Relaxed structures from a DFT study of P substituting for Al at the coincidence interface of Al3Sc(111) with Ta-terminated WC-type TaN(0001)

They can include metastable forms and reference structures, such as a clean host or a free molecule. Learned potentials proposed many of the starting structures, and made any amorphous part.

A periodic cell (Al53N36PSc18Ta48), relaxed in r2SCAN with the first 36 atoms held:
156
Lattice="8.6688 5.0049 0 -8.6688 5.0049 0 -2.8896 1.6683 25.4146" pbc="T T T"
N -4.333 2.505 21.137
N -1.443 2.498 21.141
N -8.674 5.012 21.141
N -5.771 5.012 21.141
N -2.895 5.012 21.141
N 0.008 5.012 21.141
N 2.885 5.012 21.141
N -7.223 7.51 21.137
N -4.333 7.503 21.141
N -1.443 7.51 21.137
N 1.446 7.503 21.141
N -2.881 10.017 21.141
Ta -5.78 3.341 22.597
Ta -2.886 3.341 22.597
Ta -0.001 3.341 22.597
Ta -10.112 5.842 22.645
Ta -7.223 5.839 22.597
Ta -4.333 5.842 22.645
Ta -1.443 5.839 22.597
Ta 1.446 5.842 22.645
Ta 4.336 5.839 22.597
Ta -5.775 8.346 22.597
Ta -2.89 8.346 22.597
Ta 0.004 8.346 22.597
Al -1.443 2.571 24.921
Al -8.611 4.975 24.921
Al -5.834 4.975 24.921
Al -2.831 4.975 24.921
Al -0.055 4.975 24.921
Al 2.948 4.975 24.921
Al -4.333 7.576 24.921
Al 1.446 7.576 24.921
Al -2.945 9.98 24.921
Sc -4.333 2.505 25.113
Sc -7.223 7.51 25.113
Sc -1.443 7.51 25.113
Al 0.023 1.676 1.981
Al -4.333 4.144 1.984
Al 1.445 4.144 1.984
Sc -7.222 4.169 1.955
Sc -1.444 4.168 1.961
Sc 4.334 4.169 1.955
Al -5.796 6.682 1.983
Al -2.87 6.681 1.986
Al -0.017 6.681 1.986
Al 2.909 6.682 1.984
Al 5.759 6.682 1.981
Al -1.444 9.146 1.982
Sc 1.446 2.495 4.333
Al 5.771 4.991 4.35
Sc -1.443 7.498 4.336
Sc 4.336 7.5 4.333
Al -1.443 2.506 4.354
Al -5.777 4.995 4.352
Al -2.88 4.995 4.362
Al -0.006 4.995 4.361
Al 2.892 4.995 4.352
Al -4.332 7.506 4.356
Al 1.446 7.505 4.356
Al 0.012 9.997 4.35
Al -2.877 3.331 6.716
Al -0.008 3.331 6.716
Al 2.887 3.325 6.716
Al -7.217 5.824 6.708
Sc -4.331 5.83 6.723
Al -1.443 5.817 6.73
Sc 1.446 5.83 6.722
Al 4.331 5.823 6.708
Sc 7.226 5.821 6.69
Al -2.891 8.327 6.71
Al 0.005 8.327 6.71
Al 2.896 8.329 6.716
Al 0.016 1.624 8.998
Al 5.767 6.628 8.998
Al -4.319 4.181 9.087
Al 1.435 4.181 9.086
Sc 4.328 4.158 9.096
Al -5.764 6.656 9.089
Al -2.896 6.652 9.073
Al 0.011 6.652 9.074
Al 2.879 6.656 9.088
Al -1.442 9.199 9.074
Sc 1.457 9.164 9.096
Sc -1.443 4.108 9.198
Sc -4.219 2.498 11.344
Sc 1.334 2.498 11.344
Sc -1.442 7.521 11.344
Al 5.718 4.934 11.565
Al -5.794 4.992 11.575
Al 2.909 4.992 11.575
Al -2.905 5.085 11.571
Al 0.02 5.085 11.571
Al -4.375 7.542 11.578
Al 1.491 7.542 11.578
Al 0.066 9.94 11.565
P -1.442 2.701 11.842
Ta -10.112 5.845 13.803
Ta -4.333 5.846 13.839
Ta 1.447 5.846 13.839
Ta -5.769 3.342 13.906
Ta -2.881 3.352 13.918
Ta -0.004 3.352 13.918
Ta -7.221 5.851 13.912
Ta -1.443 5.855 13.915
Ta 4.336 5.851 13.912
Ta -5.785 8.348 13.905
Ta -2.89 8.343 13.91
Ta 0.005 8.343 13.909
N -8.674 5.014 15.347
N -2.881 10.019 15.347
N -4.332 2.509 15.372
N -1.443 2.505 15.355
N -5.773 5.013 15.357
N -2.893 5.016 15.364
N 0.007 5.016 15.364
N 2.887 5.012 15.357
N -7.223 7.514 15.372
N -4.335 7.51 15.356
N -1.443 7.512 15.371
N 1.449 7.511 15.356
Ta -5.777 3.343 16.799
Ta -2.888 3.343 16.803
Ta 0.002 3.343 16.803
Ta -10.112 5.844 16.786
Ta -7.223 5.845 16.798
Ta -4.333 5.846 16.794
Ta -1.443 5.845 16.803
Ta 1.448 5.846 16.794
Ta 4.337 5.845 16.798
Ta -5.777 8.348 16.799
Ta -2.887 8.347 16.798
Ta 0.002 8.348 16.798
N -1.443 2.503 18.249
N -8.67 5.012 18.247
N -5.776 5.012 18.25
N 2.89 5.012 18.25
N -4.333 7.511 18.25
N 1.447 7.51 18.25
N -2.884 10.017 18.247
N -4.333 2.507 18.251
N -2.89 5.011 18.252
N 0.005 5.011 18.252
N -7.222 7.512 18.251
N -1.443 7.513 18.251
Ta -5.778 3.341 19.702
Ta -2.888 3.341 19.702
Ta 0.002 3.34 19.702
Ta -10.112 5.843 19.705
Ta -7.223 5.843 19.701
Ta -4.333 5.843 19.707
Ta -1.443 5.843 19.703
Ta 1.447 5.843 19.707
Ta 4.337 5.843 19.701
Ta -5.777 8.346 19.702
Ta -2.888 8.346 19.701
Ta 0.002 8.346 19.701

A periodic cell (Al53N36PSc18Ta48), relaxed in r2SCAN with the first 36 atoms held:
156
Lattice="8.6688 5.0049 0 -8.6688 5.0049 0 -2.8896 1.6683 25.4146" pbc="T T T"
N -4.333 2.505 21.137
N -1.443 2.498 21.141
N -8.674 5.012 21.141
N -5.771 5.012 21.141
N -2.895 5.012 21.141
N 0.008 5.012 21.141
N 2.885 5.012 21.141
N -7.223 7.51 21.137
N -4.333 7.503 21.141
N -1.443 7.51 21.137
N 1.446 7.503 21.141
N -2.881 10.017 21.141
Ta -5.78 3.341 22.597
Ta -2.886 3.341 22.597
Ta -0.001 3.341 22.597
Ta -10.112 5.842 22.645
Ta -7.223 5.839 22.597
Ta -4.333 5.842 22.645
Ta -1.443 5.839 22.597
Ta 1.446 5.842 22.645
Ta 4.336 5.839 22.597
Ta -5.775 8.346 22.597
Ta -2.89 8.346 22.597
Ta 0.004 8.346 22.597
Al -1.443 2.571 24.921
Al -8.611 4.975 24.921
Al -5.834 4.975 24.921
Al -2.831 4.975 24.921
Al -0.055 4.975 24.921
Al 2.948 4.975 24.921
Al -4.333 7.576 24.921
Al 1.446 7.576 24.921
Al -2.945 9.98 24.921
Sc -4.333 2.505 25.113
Sc -7.223 7.51 25.113
Sc -1.443 7.51 25.113
Al -2.918 1.692 1.984
Al 0.012 1.689 1.982
Sc -7.232 4.179 1.958
Al -4.343 4.16 1.993
Sc -1.454 4.181 1.959
Al 1.436 4.156 1.984
Sc 4.327 4.18 1.957
Al -5.804 6.693 1.987
Al -2.882 6.691 1.991
Al -0.03 6.693 1.985
Al 2.902 6.697 1.984
Al -1.455 9.158 1.985
Sc -4.348 2.518 4.339
Sc 1.426 2.518 4.334
Sc -1.461 7.519 4.339
Al -1.465 2.528 4.358
Al -5.792 5.021 4.365
Al -2.912 5.024 4.377
Al -0.027 5.017 4.359
Al 2.882 5.021 4.351
Al 5.754 5.008 4.361
Al -4.351 7.517 4.364
Al 1.434 7.535 4.36
Al -0.012 10.016 4.351
Sc -1.463 0.844 6.71
Al -5.793 3.359 6.723
Al -2.912 3.357 6.715
Al -0.026 3.356 6.711
Al 2.852 3.384 6.67
Al -7.28 5.858 6.669
Al -1.468 5.856 6.715
Sc 1.433 5.86 6.709
Al 4.319 5.852 6.724
Al -2.912 8.352 6.724
Al -0.011 8.359 6.723
Sc -4.406 5.886 6.817
P -5.794 6.687 9.017
Al -0.107 1.684 9.055
Sc 4.257 4.075 9.097
Al -4.314 4.162 9.098
Sc -1.464 4.186 9.101
Sc -7.174 4.291 9.096
Al 1.384 4.261 9.052
Al 5.755 6.647 9.063
Al -2.867 6.665 9.099
Al 0.014 6.714 9.062
Al 2.864 6.676 9.072
Al -1.458 9.204 9.072
Sc 1.513 2.467 11.232
Sc -1.433 7.512 11.355
Sc 4.339 7.501 11.355
Al -1.423 2.532 11.573
Al -5.783 4.94 11.622
Al -8.632 4.994 11.57
Al -2.857 4.99 11.578
Al -0.012 4.978 11.574
Al 2.921 4.985 11.57
Al 5.758 4.989 11.567
Al -4.277 7.549 11.623
Al 1.453 7.54 11.566
Ta -10.106 5.838 13.826
Ta -4.323 5.836 13.832
Ta 1.453 5.839 13.826
Ta -2.88 3.335 13.909
Ta 0.016 3.332 13.896
Ta -7.214 5.844 13.908
Ta -1.435 5.839 13.91
Ta 4.343 5.832 13.909
Ta -5.774 8.338 13.908
Ta -2.875 8.345 13.918
Ta 0.015 8.345 13.908
Ta 2.898 8.334 13.918
N -4.326 2.5 15.374
N -1.436 2.499 15.352
N -8.663 5.009 15.356
N -5.769 5.007 15.357
N -2.886 5.007 15.358
N 0.011 5.005 15.353
N 2.893 5.004 15.356
N -7.216 7.507 15.371
N -4.327 7.504 15.357
N -1.435 7.508 15.374
N 1.451 7.5 15.36
N -2.877 10.015 15.36
Ta -5.772 3.337 16.8
Ta -2.883 3.337 16.798
Ta 0.006 3.337 16.795
Ta -10.107 5.841 16.79
Ta -7.218 5.84 16.798
Ta -4.328 5.84 16.791
Ta -1.438 5.84 16.798
Ta 1.451 5.839 16.79
Ta 4.341 5.84 16.799
Ta -5.773 8.342 16.798
Ta -2.883 8.342 16.8
Ta 0.006 8.342 16.799
N -1.439 2.501 18.249
N -8.666 5.008 18.249
N -5.772 5.008 18.25
N -2.887 5.008 18.249
N 0.007 5.007 18.249
N 2.892 5.008 18.249
N -4.33 7.506 18.25
N 1.45 7.506 18.25
N -2.882 10.013 18.25
N -4.329 2.504 18.252
N -7.22 7.509 18.25
N -1.44 7.509 18.252
Ta -5.776 3.339 19.701
Ta -2.886 3.339 19.701
Ta 0.003 3.339 19.7
Ta -10.11 5.842 19.706
Ta -7.221 5.841 19.701
Ta -4.331 5.841 19.706
Ta -1.441 5.841 19.701
Ta 1.448 5.841 19.706
Ta 4.338 5.841 19.701
Ta -5.776 8.344 19.701
Ta -2.886 8.344 19.701
Ta 0.003 8.344 19.701

A periodic cell (Al54N36Sc18Ta48), relaxed in r2SCAN with the first 36 atoms held:
156
Lattice="8.6688 5.0049 0 -8.6688 5.0049 0 -2.8896 1.6683 25.4146" pbc="T T T"
N -4.333 2.505 21.137
N -1.443 2.498 21.141
N -8.674 5.012 21.141
N -5.771 5.012 21.141
N -2.895 5.012 21.141
N 0.008 5.012 21.141
N 2.885 5.012 21.141
N -7.223 7.51 21.137
N -4.333 7.503 21.141
N -1.443 7.51 21.137
N 1.446 7.503 21.141
N -2.881 10.017 21.141
Ta -5.78 3.341 22.597
Ta -2.886 3.341 22.597
Ta -0.001 3.341 22.597
Ta -10.112 5.842 22.645
Ta -7.223 5.839 22.597
Ta -4.333 5.842 22.645
Ta -1.443 5.839 22.597
Ta 1.446 5.842 22.645
Ta 4.336 5.839 22.597
Ta -5.775 8.346 22.597
Ta -2.89 8.346 22.597
Ta 0.004 8.346 22.597
Al -1.443 2.571 24.921
Al -8.611 4.975 24.921
Al -5.834 4.975 24.921
Al -2.831 4.975 24.921
Al -0.055 4.975 24.921
Al 2.948 4.975 24.921
Al -4.333 7.576 24.921
Al 1.446 7.576 24.921
Al -2.945 9.98 24.921
Sc -4.333 2.505 25.113
Sc -7.223 7.51 25.113
Sc -1.443 7.51 25.113
Al -2.907 1.683 1.983
Al 0.021 1.682 1.983
Al -4.333 4.149 1.983
Al 1.446 4.149 1.983
Sc -7.223 4.173 1.955
Sc -1.444 4.173 1.955
Sc 4.336 4.173 1.955
Al -5.797 6.687 1.983
Al -2.869 6.687 1.983
Al -0.018 6.688 1.983
Al 2.91 6.687 1.983
Al -1.444 9.154 1.983
Sc -4.333 2.505 4.331
Sc 1.447 2.505 4.331
Sc -1.443 7.51 4.331
Al -1.443 2.511 4.352
Al -8.661 5.005 4.353
Al -5.782 5.005 4.354
Al -2.882 5.005 4.353
Al -0.003 5.005 4.353
Al 2.897 5.005 4.354
Al 5.776 5.005 4.354
Al -4.332 7.516 4.353
Al 1.446 7.516 4.353
Sc -1.442 0.838 6.711
Al -5.778 3.34 6.712
Al -2.886 3.34 6.711
Al 0.001 3.34 6.711
Al 2.894 3.34 6.712
Al -7.221 5.841 6.711
Sc -4.332 5.843 6.712
Al -1.442 5.841 6.71
Sc 1.448 5.843 6.712
Al 4.337 5.841 6.711
Al -2.888 8.345 6.712
Al 0.004 8.346 6.712
Al -2.871 1.663 9.069
Al -0.012 1.663 9.068
Sc -7.221 4.175 9.103
Al -4.331 4.194 9.07
Sc -1.442 4.174 9.102
Al 1.447 4.194 9.07
Sc 4.337 4.175 9.103
Al -5.761 6.667 9.07
Al -2.901 6.668 9.068
Al 0.018 6.668 9.069
Al 2.878 6.668 9.069
Al -1.442 9.2 9.072
Sc -4.331 2.506 11.352
Sc 1.447 2.506 11.352
Sc -1.442 7.511 11.352
Al -1.442 2.54 11.578
Al -8.638 4.992 11.58
Al -5.806 4.992 11.578
Al -2.858 4.992 11.578
Al -0.027 4.992 11.578
Al 2.921 4.992 11.579
Al 5.753 4.992 11.579
Al -4.332 7.546 11.578
Al 1.448 7.546 11.578
Ta -10.112 5.843 13.826
Ta -4.332 5.842 13.826
Ta 1.446 5.842 13.826
Ta -5.778 3.341 13.913
Ta -2.887 3.341 13.913
Ta 0.002 3.341 13.913
Ta -7.222 5.843 13.913
Ta -1.443 5.843 13.913
Ta 4.337 5.843 13.914
Ta -5.776 8.346 13.913
Ta -2.888 8.346 13.913
Ta 0.003 8.346 13.913
N -4.333 2.506 15.376
N -1.443 2.501 15.359
N -8.671 5.011 15.359
N -5.774 5.011 15.359
N -2.892 5.011 15.36
N 0.006 5.011 15.36
N 2.888 5.011 15.359
N -7.222 7.511 15.376
N -4.333 7.507 15.359
N -1.443 7.511 15.376
N 1.447 7.507 15.359
N -2.884 10.016 15.359
Ta -5.777 3.34 16.8
Ta -2.888 3.34 16.8
Ta 0.002 3.34 16.8
Ta -10.112 5.842 16.791
Ta -7.222 5.843 16.8
Ta -4.333 5.843 16.792
Ta -1.443 5.843 16.801
Ta 1.447 5.843 16.792
Ta 4.336 5.843 16.8
Ta -5.778 8.345 16.8
Ta -2.887 8.345 16.8
Ta 0.002 8.345 16.8
N -4.333 2.506 18.253
N -1.443 2.503 18.251
N -8.67 5.01 18.251
N -5.775 5.01 18.251
N -2.891 5.01 18.251
N 0.005 5.01 18.251
N 2.889 5.01 18.251
N -7.222 7.511 18.253
N -4.332 7.508 18.251
N -1.443 7.511 18.253
N 1.447 7.508 18.251
N -2.885 10.015 18.251
Ta -5.778 3.34 19.702
Ta -2.888 3.34 19.702
Ta 0.002 3.34 19.702
Ta -10.112 5.842 19.706
Ta -7.222 5.842 19.702
Ta -4.333 5.843 19.706
Ta -1.443 5.842 19.702
Ta 1.447 5.842 19.706
Ta 4.336 5.842 19.702
Ta -5.778 8.345 19.702
Ta -2.888 8.345 19.702
Ta 0.002 8.345 19.702

A slab (Al53N36PSc18Ta48), relaxed in r2SCAN with the first 36 atoms held:
156
Lattice="8.6688 5.0049 0 -8.6688 5.0049 0 0 0 36.1" pbc="T T F"
N -0.005 0.007 13.74
N -4.333 2.506 13.737
N -1.443 2.498 13.74
N 1.446 2.506 13.737
N -5.771 5.012 13.74
N -2.895 5.012 13.74
N 0.008 5.012 13.74
N 2.885 5.012 13.74
N 5.788 5.012 13.74
N -4.333 7.503 13.74
N -1.443 7.511 13.737
N 1.446 7.503 13.74
Ta -1.443 0.837 15.244
Ta 1.446 0.835 15.197
Ta -5.78 3.341 15.197
Ta -2.886 3.341 15.197
Ta -0.001 3.341 15.197
Ta 2.894 3.341 15.197
Ta 5.779 3.341 15.197
Ta -4.333 5.842 15.244
Ta -1.443 5.84 15.197
Ta 1.447 5.842 15.244
Ta 4.336 5.84 15.197
Ta 0.004 8.346 15.197
Al -1.443 2.571 17.52
Al 4.336 2.571 17.52
Al -8.611 4.976 17.52
Al -5.834 4.976 17.52
Al -2.831 4.976 17.52
Al -0.055 4.976 17.52
Al 2.948 4.976 17.52
Al 5.724 4.976 17.52
Al 1.446 7.576 17.52
Sc -4.333 2.506 17.713
Sc 1.446 2.506 17.713
Sc -1.443 7.511 17.713
P -1.443 2.507 4.666
Ta 1.435 0.845 6.502
Ta -5.798 3.36 6.504
Ta -2.925 3.362 6.477
Ta 0.038 3.362 6.476
Ta 2.911 3.36 6.504
Ta -1.444 5.832 6.501
Ta 4.347 5.849 6.502
Ta 7.225 5.801 6.477
Ta -4.359 5.85 6.504
Ta 1.472 5.851 6.505
Ta -2.881 8.319 6.505
Ta -0.007 8.319 6.505
N -1.443 2.507 7.934
N -4.343 2.508 7.979
N 1.456 2.508 7.979
N 4.336 2.506 7.98
N -5.791 5.016 7.972
N -2.895 5.016 7.979
N 0.007 5.016 7.979
N 2.904 5.017 7.973
N 5.778 5 7.979
N -1.443 7.495 7.973
N 1.446 7.511 7.98
N 0.004 10.005 7.979
Ta -1.444 0.837 9.388
Ta 1.443 0.84 9.397
Ta -5.78 3.343 9.4
Ta -2.889 3.341 9.387
Ta 0.002 3.341 9.387
Ta 2.893 3.343 9.4
Ta 5.782 3.338 9.4
Ta -4.336 5.843 9.401
Ta -1.444 5.839 9.397
Ta 1.449 5.843 9.401
Ta 4.339 5.845 9.397
Ta 0 8.343 9.4
N -1.443 2.505 10.845
N -0.001 0.004 10.851
N -4.332 2.508 10.851
N 1.446 2.508 10.851
N 4.336 2.505 10.853
N -5.779 5.01 10.855
N -2.89 5.008 10.852
N 0.003 5.008 10.852
N 2.893 5.01 10.855
N 5.783 5.009 10.851
N -1.443 7.508 10.854
N 1.446 7.51 10.853
Ta -1.443 0.838 12.304
Ta 1.445 0.838 12.302
Ta -5.778 3.34 12.303
Ta -2.888 3.34 12.299
Ta 0.001 3.34 12.299
Ta 2.891 3.34 12.303
Ta 5.781 3.34 12.303
Ta -4.333 5.842 12.308
Ta -1.444 5.842 12.302
Ta 1.446 5.842 12.308
Ta 4.337 5.843 12.302
Ta 0.001 8.345 12.302
Sc -1.443 0.84 19.961
Al -5.795 3.352 20.002
Al -2.87 3.353 20.001
Al -0.016 3.352 20.001
Al 2.908 3.354 20.001
Al 5.764 3.352 20.002
Al -7.223 5.821 20
Sc -4.333 5.843 19.967
Al -1.443 5.82 19.999
Sc 1.446 5.845 19.96
Al 4.336 5.821 20.003
Al 0.02 8.359 19.999
Sc -1.446 4.178 22.35
Al -2.886 1.674 22.369
Al -0.003 1.673 22.366
Al 2.892 1.671 22.374
Sc -7.223 4.178 22.35
Al -4.335 4.181 22.375
Al 1.443 4.178 22.362
Sc 4.334 4.172 22.353
Al 7.225 4.179 22.363
Al -2.895 6.675 22.374
Al 0.002 6.678 22.365
Al 2.884 6.679 22.37
Al 0.004 0.007 24.722
Sc -4.337 2.505 24.743
Al -1.448 2.525 24.736
Sc 1.438 2.511 24.739
Al 4.332 2.507 24.747
Al -5.773 5.016 24.74
Al -2.898 5.014 24.74
Al -0.006 5.011 24.722
Al 2.882 5.009 24.718
Al 5.785 5.01 24.716
Sc -1.444 7.516 24.738
Al 1.443 7.529 24.736
Sc -1.436 0.843 27.042
Sc 1.43 5.848 27.044
Al 1.451 0.857 27.127
Al -2.913 3.319 27.137
Al 2.853 3.348 27.117
Sc -4.338 5.84 27.147
Al -1.458 5.863 27.128
Al 4.332 5.856 27.102
Al 2.906 8.326 27.138
Al -2.863 8.356 27.113
Al 0.023 3.333 27.152
Al -0.034 8.335 27.155
Sc -7.18 4.213 29.442
Sc -1.5 4.214 29.444
Sc 4.329 4.213 29.403
Al 2.758 1.834 29.486
Al 2.877 6.651 29.538
Al 5.782 6.653 29.535
Al -2.766 6.843 29.485
Al -0.017 1.719 29.606
Al 1.412 4.213 29.594
Al 7.248 4.214 29.597
Al 0.007 6.726 29.605

A slab (Al53N36PSc18Ta48), relaxed in r2SCAN with the first 36 atoms held:
156
Lattice="8.6688 5.0049 0 -8.6688 5.0049 0 0 0 36.1" pbc="T T F"
N -0.005 0.007 13.74
N -4.333 2.506 13.737
N -1.443 2.498 13.74
N 1.446 2.506 13.737
N -5.771 5.012 13.74
N -2.895 5.012 13.74
N 0.008 5.012 13.74
N 2.885 5.012 13.74
N 5.788 5.012 13.74
N -4.333 7.503 13.74
N -1.443 7.511 13.737
N 1.446 7.503 13.74
Ta -1.443 0.837 15.244
Ta 1.446 0.835 15.197
Ta -5.78 3.341 15.197
Ta -2.886 3.341 15.197
Ta -0.001 3.341 15.197
Ta 2.894 3.341 15.197
Ta 5.779 3.341 15.197
Ta -4.333 5.842 15.244
Ta -1.443 5.84 15.197
Ta 1.447 5.842 15.244
Ta 4.336 5.84 15.197
Ta 0.004 8.346 15.197
Al -1.443 2.571 17.52
Al 4.336 2.571 17.52
Al -8.611 4.976 17.52
Al -5.834 4.976 17.52
Al -2.831 4.976 17.52
Al -0.055 4.976 17.52
Al 2.948 4.976 17.52
Al 5.724 4.976 17.52
Al 1.446 7.576 17.52
Sc -4.333 2.506 17.713
Sc 1.446 2.506 17.713
Sc -1.443 7.511 17.713
Ta -1.444 0.838 6.499
Ta 1.446 0.838 6.499
Ta -5.778 3.34 6.499
Ta -2.888 3.34 6.499
Ta 0.001 3.34 6.499
Ta 2.891 3.34 6.499
Ta 5.78 3.34 6.499
Ta -4.333 5.843 6.499
Ta -1.444 5.843 6.499
Ta 1.446 5.843 6.499
Ta 4.336 5.843 6.499
Ta 0.001 8.345 6.499
N 0.001 0.004 7.973
N -4.333 2.506 7.973
N -1.443 2.506 7.973
N 1.446 2.506 7.973
N 4.336 2.506 7.973
N -5.778 5.009 7.973
N -2.888 5.009 7.973
N 0.001 5.009 7.973
N 2.891 5.009 7.973
N 5.781 5.009 7.973
N -1.443 7.511 7.973
N 1.446 7.511 7.973
Ta -1.443 0.838 9.396
Ta 1.446 0.838 9.396
Ta -5.778 3.34 9.396
Ta -2.888 3.34 9.396
Ta 0.001 3.34 9.396
Ta 2.891 3.34 9.396
Ta 5.781 3.34 9.396
Ta -4.333 5.843 9.396
Ta -1.444 5.843 9.396
Ta 1.446 5.843 9.397
Ta 4.336 5.843 9.396
Ta 0.001 8.345 9.396
N 0 0.004 10.851
N -4.333 2.506 10.851
N -1.443 2.505 10.851
N 1.446 2.506 10.851
N 4.336 2.505 10.851
N -5.777 5.009 10.851
N -2.889 5.009 10.851
N 0.002 5.009 10.851
N 2.89 5.009 10.851
N 5.782 5.009 10.851
N -1.443 7.511 10.851
N 1.446 7.51 10.851
Ta -1.443 0.838 12.307
Ta 1.446 0.838 12.302
Ta -5.778 3.34 12.302
Ta -2.888 3.34 12.302
Ta 0.001 3.34 12.302
Ta 2.891 3.34 12.302
Ta 5.781 3.34 12.302
Ta -4.333 5.843 12.307
Ta -1.444 5.843 12.302
Ta 1.446 5.843 12.307
Ta 4.336 5.843 12.301
Ta 0.001 8.345 12.301
Sc -1.444 0.839 19.963
Al -5.796 3.353 20.001
Al -2.871 3.355 20
Al -0.017 3.353 20.001
Al 2.909 3.354 20.002
Al 5.762 3.353 20.002
Al -7.223 5.822 20
Sc -4.333 5.843 19.966
Al -1.444 5.822 20.001
Sc 1.446 5.844 19.963
Al 4.335 5.822 20.003
Al 0.018 8.358 20
Sc -7.225 4.18 22.347
Sc -1.446 4.181 22.347
Al -2.886 1.673 22.368
Al -0.004 1.674 22.367
Al 2.895 1.671 22.376
Al -4.335 4.185 22.369
Al 1.443 4.179 22.366
Sc 4.334 4.174 22.356
Al 7.224 4.179 22.366
Al -2.898 6.676 22.377
Al 0.001 6.679 22.367
Al 2.883 6.677 22.368
Al 0.004 0.01 24.732
Sc -4.337 2.51 24.734
Al -1.444 2.514 24.722
Sc 1.44 2.516 24.738
Al -5.772 5.023 24.736
Al -2.901 5.022 24.736
Al -0.007 5.015 24.731
Al 2.884 5.011 24.729
Al 5.78 5.011 24.728
Sc -1.445 7.522 24.738
Al 1.439 7.518 24.722
Al -4.337 7.505 24.758
Sc -1.446 0.85 27.06
Al 1.442 0.885 27.129
Al -2.908 3.306 27.065
Al 2.848 3.337 27.137
Al -1.449 5.889 27.13
Sc 1.438 5.856 27.061
Al 4.33 5.855 27.104
Al -2.858 8.342 27.137
Al 2.901 8.312 27.066
Al 0.012 3.342 27.15
Sc -4.338 5.816 27.171
Al -0.022 8.345 27.153
P -4.337 4.023 29.359
Sc -7.08 4.211 29.405
Sc -1.601 4.211 29.404
Sc 4.328 4.192 29.415
Al 2.939 6.669 29.547
Al 5.715 6.672 29.54
Al -0.017 1.711 29.618
Al 2.81 1.82 29.59
Al 1.37 4.184 29.596
Al 0.006 6.717 29.616
Al -2.82 6.827 29.59
Al -1.378 9.188 29.597

A slab (Al53N36PSc18Ta48), relaxed in r2SCAN with the first 36 atoms held:
156
Lattice="8.6688 5.0049 0 -8.6688 5.0049 0 0 0 36.1" pbc="T T F"
N -0.005 0.007 13.74
N -4.333 2.506 13.737
N -1.443 2.498 13.74
N 1.446 2.506 13.737
N -5.771 5.012 13.74
N -2.895 5.012 13.74
N 0.008 5.012 13.74
N 2.885 5.012 13.74
N 5.788 5.012 13.74
N -4.333 7.503 13.74
N -1.443 7.511 13.737
N 1.446 7.503 13.74
Ta -1.443 0.837 15.244
Ta 1.446 0.835 15.197
Ta -5.78 3.341 15.197
Ta -2.886 3.341 15.197
Ta -0.001 3.341 15.197
Ta 2.894 3.341 15.197
Ta 5.779 3.341 15.197
Ta -4.333 5.842 15.244
Ta -1.443 5.84 15.197
Ta 1.447 5.842 15.244
Ta 4.336 5.84 15.197
Ta 0.004 8.346 15.197
Al -1.443 2.571 17.52
Al 4.336 2.571 17.52
Al -8.611 4.976 17.52
Al -5.834 4.976 17.52
Al -2.831 4.976 17.52
Al -0.055 4.976 17.52
Al 2.948 4.976 17.52
Al 5.724 4.976 17.52
Al 1.446 7.576 17.52
Sc -4.333 2.506 17.713
Sc 1.446 2.506 17.713
Sc -1.443 7.511 17.713
Ta -1.444 0.838 6.499
Ta 1.446 0.838 6.499
Ta -5.778 3.34 6.499
Ta -2.888 3.34 6.499
Ta 0.001 3.34 6.499
Ta 2.891 3.34 6.499
Ta 5.78 3.34 6.499
Ta -4.333 5.843 6.499
Ta -1.444 5.843 6.499
Ta 1.446 5.843 6.499
Ta 4.336 5.843 6.499
Ta 0.001 8.345 6.499
N 0.001 0.004 7.973
N -4.333 2.506 7.973
N -1.443 2.506 7.973
N 1.446 2.506 7.973
N 4.336 2.506 7.973
N -5.778 5.009 7.973
N -2.888 5.009 7.973
N 0.001 5.009 7.973
N 2.891 5.009 7.973
N 5.781 5.009 7.973
N -1.443 7.511 7.973
N 1.446 7.511 7.973
Ta -1.443 0.838 9.396
Ta 1.446 0.838 9.396
Ta -5.778 3.34 9.396
Ta -2.888 3.34 9.396
Ta 0.001 3.34 9.396
Ta 2.891 3.34 9.396
Ta 5.781 3.34 9.396
Ta -4.333 5.843 9.396
Ta -1.444 5.843 9.396
Ta 1.446 5.843 9.396
Ta 4.336 5.843 9.396
Ta 0.001 8.345 9.396
N 0 0.004 10.851
N -4.333 2.506 10.851
N -1.443 2.505 10.851
N 1.446 2.506 10.851
N 4.336 2.505 10.851
N -5.777 5.009 10.851
N -2.889 5.009 10.851
N 0.002 5.009 10.851
N 2.89 5.009 10.852
N 5.782 5.009 10.851
N -1.443 7.511 10.851
N 1.446 7.51 10.851
Ta -1.443 0.838 12.307
Ta 1.446 0.838 12.301
Ta -5.778 3.34 12.302
Ta -2.888 3.34 12.302
Ta 0.001 3.34 12.302
Ta 2.891 3.34 12.302
Ta 5.781 3.34 12.302
Ta -4.333 5.843 12.307
Ta -1.444 5.843 12.301
Ta 1.446 5.843 12.307
Ta 4.336 5.843 12.301
Ta 0.001 8.345 12.301
Sc -1.443 0.836 19.961
Al -0.015 3.349 20.005
Al 5.762 3.349 20.003
Al -5.795 3.353 20.003
Al -2.869 3.352 19.998
Al 2.905 3.35 20.006
Al -7.224 5.824 20.005
Sc -4.335 5.844 19.963
Al -1.443 5.82 19.997
Sc 1.448 5.843 19.96
Al 4.335 5.817 19.997
Al 0.022 8.359 19.998
Sc -1.449 4.178 22.343
Al -2.888 1.669 22.362
Al 0.005 1.676 22.375
Al 2.88 1.679 22.391
Sc -7.222 4.175 22.353
Al -4.34 4.185 22.366
Al 1.446 4.17 22.373
Sc 4.336 4.175 22.353
Al 7.228 4.19 22.372
Al -2.901 6.678 22.368
Al 0.006 6.678 22.361
Al 2.879 6.667 22.373
Al 0.01 0.01 24.739
Al -1.475 2.51 24.679
Al 4.333 2.515 24.737
Al -5.782 5.01 24.733
Al -2.894 5.014 24.717
Al -0.015 5.035 24.677
Al 2.892 5.001 24.74
Al 5.788 5.015 24.742
Sc -1.44 7.525 24.727
Al 1.446 7.505 24.746
Sc 4.328 7.505 24.726
Sc 1.404 2.532 24.844
Sc -1.353 0.967 27.073
Al -2.992 3.322 27.081
P 0.102 3.285 27.082
Sc 1.378 5.704 27.072
Sc -4.312 5.833 27.065
Al -1.475 5.947 27.078
Al 4.342 5.854 27.139
Al 0.001 8.337 27.141
Al 2.897 8.284 27.136
Al -2.83 8.375 27.137
Al 2.943 3.299 27.185
Al -7.16 5.826 27.18
Sc -1.308 4.104 29.168
Sc -7.177 4.144 29.442
Sc 4.393 4.163 29.444
Al -2.857 1.684 29.55
Al 0.014 6.653 29.548
Al -4.268 4.108 29.564
Al -5.718 6.651 29.649
Al -2.793 6.665 29.573
Al 2.944 6.656 29.603
Al -1.392 9.156 29.598
Al 0.11 1.624 29.697
Al 1.549 4.116 29.692
